Relaxed surfaces of Cd2P3Cl (C2/c)

Miller indices refer to the conventional cell with roughly a = 8.0 Å, b = 8.9 Å, c = 7.5 Å, beta = 100.9°. A slab's termination, or an adsorbate's site, needn't be the most stable one. Unless it was free, the lattice is the bulk crystal's, which may come from another functional.

A (110) slab (8 Cd, 4 Cl and 12 P atoms), relaxed in r2SCAN+rVV10:
24
Lattice="6.0159 0 0 -0.9528 7.4897 0 0 0 24.9762" pbc="T T F"
Cl 1.781 5.885 7.289
Cd -0.704 5.747 7.526
P 1.024 2.148 8.192
P 5.636 0.495 8.526
Cd 3.335 1.575 9.053
P 4.525 3.984 9.157
P 0.47 3.381 9.936
Cd 1.526 5.777 10.123
P -0.644 7.117 10.439
P 3.954 5.456 10.69
Cl 3.319 1.503 11.733
Cd 0.029 1.823 11.883
Cd 4.321 4.811 13.093
Cl 1.031 5.13 13.243
P 0.396 1.177 14.286
P 4.041 7.006 14.537
Cd 2.824 0.856 14.853
P 3.88 3.253 15.04
P -0.175 2.65 15.819
Cd 1.015 5.058 15.923
P 4.73 6.138 16.45
P 3.326 4.485 16.784
Cd 5.054 0.886 17.451
Cl 2.569 0.749 17.688

A (110) slab with CO added as an adsorbate (1 C, 8 Cd, 4 Cl, 1 O and 12 P atoms), relaxed in r2SCAN+rVV10 with the first 15 atoms held:
26
Lattice="6.0159 0 0 -0.9528 7.4897 0 0 0 24.9762" pbc="T T F"
Cl 1.781 5.885 6.039
Cd -0.704 5.747 6.276
P 1.024 2.148 6.942
P 5.636 0.495 7.276
Cd 3.335 1.575 7.803
P 4.525 3.984 7.907
P 0.47 3.381 8.686
Cd 1.526 5.777 8.873
P -0.644 7.117 9.189
P 3.954 5.456 9.44
Cl 3.319 1.503 10.483
Cd 0.029 1.823 10.633
Cd 4.321 4.811 11.843
Cl 1.031 5.13 11.993
P 0.396 1.177 13.036
P 4.035 7.014 13.268
Cd 2.828 0.861 13.612
P 3.872 3.259 13.806
P -0.187 2.636 14.571
Cd 0.998 5.045 14.663
P 4.72 6.17 15.183
P 3.322 4.511 15.538
Cd 5.168 0.888 16.306
Cl 2.632 0.766 16.466
C 0.006 1.71 18.347
O 0.545 2.327 19.117
